Relaxed structures: R-3m KYS2(0001) on P21/c BaO2H2(001)

4 cells of KYS2(0001) on 1 of BaO2H2(001), with [1-100] along [100]; the film is strained by −3.3% and −4.0% in the plane and +2.5% along its normal. The learned potential PET-MAD placed the film on the substrate, for up to three pairs of terminations. DFT then relaxed up to 6 Å on each side of the interface, with the rest of the substrate held and the rest of the film rigid, and the same atoms of each slab alone.

The interface (16 Ba, 32 H, 12 K, 32 O, 24 S and 12 Y atoms), relaxed in r2SCAN+rVV10:
128
Lattice="6.6983 0 0 0 7.7902 0 0 0 53.76" pbc="T T F"
Ba 0.296 3.865 6.926
H 3.626 4.012 7.096
O 2.831 3.449 7.193
H 2.412 5.718 7.189
O 5.083 5.296 7.384
O 5.992 1.445 7.484
Ba 3.433 0.975 7.557
O 1.814 6.317 7.656
H 0.137 1.226 7.913
H 4.5 5.841 7.934
H 3.015 6.612 8.834
H 5.286 2.004 9.257
O 1.494 1.167 9.406
O 3.842 6.791 9.352
Ba 6.557 6.752 9.424
H 1.089 2.044 9.505
H 6.119 3.701 9.567
O 0.354 3.96 9.592
O 4.639 2.253 9.94
Ba 2.958 4.277 10.093
Ba 3.236 0.403 11.474
O 1.503 6.209 11.631
O 5.846 0.046 11.987
H 5.089 6.041 11.981
H 0.059 7.479 12.01
Ba 6.333 2.765 12.123
O 4.71 5.148 12.108
H 0.907 5.743 12.243
O 2.302 2.829 12.33
H 3.117 2.742 12.884
H 6.002 5.048 13.308
H 1.514 2.047 13.949
O 0.118 4.962 13.862
O 4.409 2.642 14.084
Ba 2.786 5.025 14.07
H 2.362 0.311 14.182
H 4.03 1.75 14.212
O 3.273 7.744 14.206
O 0.907 1.574 14.55
Ba 5.877 7.395 14.772
Ba 6.188 3.5 16.043
O 4.459 5.469 16.265
O 2.094 3.849 16.609
H 3.004 4.206 16.633
H 1.336 5.645 16.604
Ba 2.58 1.13 16.745
O 0.957 6.537 16.731
H 3.852 5.943 16.866
O 5.248 1.067 16.953
H 6.063 1.153 17.507
H 2.249 6.637 17.931
O 3.064 6.724 18.485
H 4.46 1.848 18.572
O 0.657 1.253 18.707
Ba 5.732 6.66 18.692
H 0.278 2.146 18.834
H 5.308 3.584 18.805
O 6.219 3.941 18.828
O 3.839 2.308 19.163
Ba 2.114 4.267 19.366
Ba 2.41 0.367 20.656
O 0.822 6.08 20.925
O 4.953 0.009 21.13
Ba 5.458 2.751 21.332
H 4.24 5.961 21.281
O 3.915 5.048 21.397
H 0.066 5.854 21.485
H 5.82 7.616 21.513
O 1.41 2.819 21.552
H 2.222 2.672 22.095
H 5.271 5.16 22.679
H 0.606 1.726 22.897
H 3.336 1.554 23.227
O 3.495 2.514 23.212
Ba 1.964 4.938 23.233
O 6.026 5.183 23.305
O 2.657 7.486 23.428
O 6.678 1.242 23.463
H 1.721 7.749 23.457
Ba 5.113 7.364 24.505
K 5.307 3.311 24.984
K 1.879 1.584 25.205
S 4.055 5.371 26.962
S 0.681 7.312 27.017
S 4.127 1.443 27.083
S 0.74 3.461 27.106
Y 6.335 1.472 28.626
Y 2.977 3.437 28.588
Y 6.293 5.386 28.562
Y 2.946 7.291 28.553
S 1.878 1.465 30.125
S 5.201 3.435 30.134
S 1.846 5.373 30.117
S 5.18 7.31 30.127
K 4.091 1.474 32.301
K 0.741 3.422 32.301
K 4.091 5.369 32.301
K 0.741 7.317 32.301
S 6.321 1.475 34.486
S 2.972 3.422 34.486
S 6.321 5.37 34.486
S 2.972 7.317 34.486
Y 1.857 1.474 36.029
Y 5.206 3.422 36.029
Y 1.857 5.369 36.029
Y 5.206 7.317 36.029
S 4.093 1.474 37.572
S 0.743 3.422 37.572
S 4.093 5.369 37.572
S 0.743 7.317 37.572
K 6.323 1.474 39.756
K 2.974 3.422 39.756
K 6.323 5.369 39.756
K 2.974 7.317 39.756
S 1.873 1.475 41.917
S 5.201 3.422 41.911
S 1.873 5.37 41.917
S 5.201 7.317 41.911
Y 4.114 1.47 43.471
Y 0.735 3.419 43.454
Y 4.114 5.365 43.471
Y 0.735 7.314 43.454
S 6.325 1.474 44.992
S 2.995 3.421 45.01
S 6.325 5.37 44.992
S 2.995 7.316 45.01
K 1.857 1.472 46.897
K 1.857 5.367 46.897

The strained slab of R-3m KYS2(0001) alone (12 K, 24 S and 12 Y atoms), relaxed in r2SCAN+rVV10:
48
Lattice="6.6983 0 0 0 7.7902 0 0 0 35.84" pbc="T T F"
K 1.816 1.236 7.07
K 5.169 3.643 7.069
S 4.073 1.488 8.904
S 0.724 3.388 8.905
S 4.02 5.4 8.977
S 0.671 7.265 8.976
Y 6.29 1.443 10.489
Y 2.942 3.432 10.49
Y 6.274 5.36 10.486
Y 2.925 7.306 10.485
S 1.827 1.476 12.025
S 5.176 3.399 12.026
S 1.816 5.359 12.033
S 5.165 7.307 12.033
K 4.061 1.464 14.208
K 0.711 3.412 14.208
K 4.061 5.359 14.208
K 0.711 7.307 14.208
S 6.291 1.465 16.393
S 2.942 3.412 16.393
S 6.291 5.36 16.393
S 2.942 7.308 16.393
Y 1.827 1.464 17.936
Y 5.176 3.412 17.936
Y 1.827 5.359 17.936
Y 5.176 7.307 17.936
S 4.062 1.464 19.48
S 0.713 3.412 19.48
S 4.062 5.36 19.48
S 0.713 7.307 19.48
K 6.293 1.464 21.663
K 2.944 3.412 21.663
K 6.293 5.359 21.663
K 2.944 7.307 21.663
S 1.843 1.465 23.824
S 5.171 3.412 23.818
S 1.843 5.36 23.824
S 5.171 7.307 23.818
Y 4.084 1.46 25.378
Y 0.705 3.409 25.361
Y 4.084 5.355 25.378
Y 0.705 7.304 25.361
S 6.295 1.465 26.9
S 2.965 3.411 26.917
S 6.295 5.36 26.9
S 2.965 7.306 26.917
K 1.827 1.462 28.804
K 1.827 5.357 28.804
